Relaxed crystal structures

Sc5P4Se (I4/m), relaxed in r2SCAN:
{"group": "I4/m", "cell": {"a": 8.452, "c": 5.339}, "sites": [["Sc", "2a", 0, 0, 0], ["Sc", "8h", 0.1899, 0.3963, 0], ["P", "8h", 0.1025, 0.7016, 0], ["Se", "2b", 0, 0, 0.5]]}

Sc2Rh5P2 (P4/mmm), relaxed in r2SCAN:
{"group": "P4/mmm", "cell": {"a": 3.992, "c": 8.4}, "sites": [["Sc", "1a", 0, 0, 0], ["Sc", "1b", 0, 0, 0.5], ["Rh", "1c", 0.5, 0.5, 0], ["Rh", "4i", 0, 0.5, 0.2399], ["P", "2h", 0.5, 0.5, 0.3654]]}

Sc5SiSe4 (I4/m), relaxed in r2SCAN:
{"group": "I4/m", "cell": {"a": 8.669, "c": 5.45}, "sites": [["Sc", "2a", 0, 0, 0], ["Sc", "8h", 0.2149, 0.4056, 0], ["Si", "2b", 0, 0, 0.5], ["Se", "8h", 0.0971, 0.6974, 0]]}

Sc5SiSe4 (I4/m), relaxed in PBEsol:
{"group": "I4/m", "cell": {"a": 8.552, "c": 5.389}, "sites": [["Sc", "2a", 0, 0, 0], ["Sc", "8h", 0.2116, 0.4043, 0], ["Si", "2b", 0, 0, 0.5], ["Se", "8h", 0.0973, 0.6978, 0]]}

Sc6Se5 (C2/m), relaxed in r2SCAN:
{"group": "C2/m", "cell": {"a": 6.592, "b": 11.411, "c": 6.601, "beta": 109.57}, "sites": [["Sc", "4i", 0.2505, 0, 0.7529], ["Sc", "8j", 0.2471, 0.3335, 0.7455], ["Se", "2a", 0, 0, 0], ["Se", "4g", 0, 0.3309, 0], ["Se", "4h", 0, 0.1654, 0.5]]}

Sc4C2Se (Cmcm), relaxed in r2SCAN:
{"group": "Cmcm", "cell": {"a": 3.461, "b": 11.291, "c": 11.551}, "sites": [["Sc", "4a", 0, 0, 0], ["Sc", "4c", 0, 0.4271, 0.25], ["Sc", "8f", 0, 0.2582, 0.6051], ["C", "8f", 0, 0.3657, 0.0612], ["Se", "4c", 0, 0.1092, 0.25]]}

Sc4C2Se (R-3m), relaxed in r2SCAN:
{"group": "R-3m", "cell": {"a": 3.441, "c": 35.004}, "sites": [["Se", "3a", 0, 0, 0], ["Sc", "6c", 0, 0, 0.1217], ["C", "6c", 0, 0, 0.2444], ["Sc", "6c", 0, 0, 0.3861]]}

Sc2AsSe (P63/mmc), relaxed in r2SCAN:
{"group": "P6_3/mmc", "cell": {"a": 3.843, "c": 12.899}, "sites": [["Sc", "4f", "1/3", "2/3", 0.6156], ["As", "2a", 0, 0, 0], ["Se", "2c", "1/3", "2/3", 0.25]]}

Sc2AsSe (I41/amd), relaxed in r2SCAN:
{"group": "I4_1/amd", "origin": 1, "cell": {"a": 5.459, "c": 10.981}, "sites": [["As", "4a", 0, 0, 0], ["Se", "4b", 0, 0, 0.5], ["Sc", "8e", 0, 0, 0.2429]]}
